Relaxed crystal structures

SrFeO4 (I41/amd), relaxed in r2SCAN+U:
{"group": "I4_1/amd", "origin": 2, "cell": {"a": 7.528, "c": 6.485}, "sites": [["Sr", "4a", 0, 0.75, 0.125], ["Fe", "4b", 0, 0.25, 0.375], ["O", "16h", 0, 0.0775, 0.2206]]}

Co3Fe2O8 (R-3m), relaxed in r2SCAN+U:
{"group": "R-3m", "cell": {"a": 5.661, "c": 13.91}, "sites": [["Fe", "6c", 0, 0, 0.3814], ["Co", "9d", 0.5, 0, 0.5], ["O", "6c", 0, 0, 0.2399], ["O", "18h", 0.1566, -0.1566, 0.0945]]}

LiCo3Fe2O8 (R-3m), relaxed in r2SCAN+U:
{"group": "R-3m", "cell": {"a": 5.721, "c": 13.972}, "sites": [["Li", "3a", 0, 0, 0], ["Fe", "6c", 0, 0, 0.3812], ["Co", "9d", 0.5, 0, 0.5], ["O", "6c", 0, 0, 0.2405], ["O", "18h", 0.1555, -0.1555, 0.0923]]}

FeAs2O7 (C2), relaxed in r2SCAN+U:
{"group": "C2", "cell": {"a": 6.666, "b": 8.002, "c": 4.71, "beta": 103.18}, "sites": [["Fe", "2a", 0, 0.345, 0], ["As", "4c", 0.2096, -0.0087, 0.4057], ["O", "2b", 0, -0.1066, 0.5], ["O", "4c", 0.3886, 0.0195, 0.7174], ["O", "4c", 0.1397, 0.1821, 0.2797], ["O", "4c", 0.2559, -0.1445, 0.1547]]}

FeAsO4 (Imma), relaxed in r2SCAN+U:
{"group": "Imma", "cell": {"a": 5.632, "b": 6.582, "c": 7.044}, "sites": [["Fe", "4a", 0, 0, 0], ["As", "4e", 0, 0.25, 0.4021], ["O", "8h", 0, 0.0345, 0.275], ["O", "8i", 0.232, 0.25, -0.0196]]}

FeCrO4 (Cmcm), relaxed in r2SCAN+U:
{"group": "Cmcm", "cell": {"a": 5.537, "b": 8.217, "c": 6.267}, "sites": [["Fe", "4a", 0, 0, 0], ["Cr", "4c", 0, 0.3573, 0.25], ["O", "8f", 0, 0.2362, 0.0409], ["O", "8g", 0.2591, 0.4747, 0.25]]}

FeAsO4 (Pmn21), relaxed in r2SCAN+U:
{"group": "Pmn2_1", "cell": {"a": 5.799, "b": 4.896, "c": 4.697}, "sites": [["Fe", "2a", 0, 0.0486, 0.98], ["As", "2a", 0, 0.6416, 0.414], ["O", "2a", 0, 0.6891, 0.7645], ["O", "2a", 0, 0.3302, 0.2777], ["O", "4b", 0.2222, 0.8299, 0.2667]]}

SrFeO4 (I41/amd), relaxed in r2SCANh:
{"group": "I4_1/amd", "origin": 2, "cell": {"a": 7.503, "c": 6.47}, "sites": [["Sr", "4a", 0, 0.75, 0.125], ["Fe", "4b", 0, 0.25, 0.375], ["O", "16h", 0, 0.0781, 0.2216]]}

SrFeO3 (Pm-3m), relaxed in r2SCANh:
{"group": "Pm-3m", "cell": {"a": 3.826}, "sites": [["Sr", "1a", 0, 0, 0], ["Fe", "1b", 0.5, 0.5, 0.5], ["O", "3c", 0, 0.5, 0.5]]}
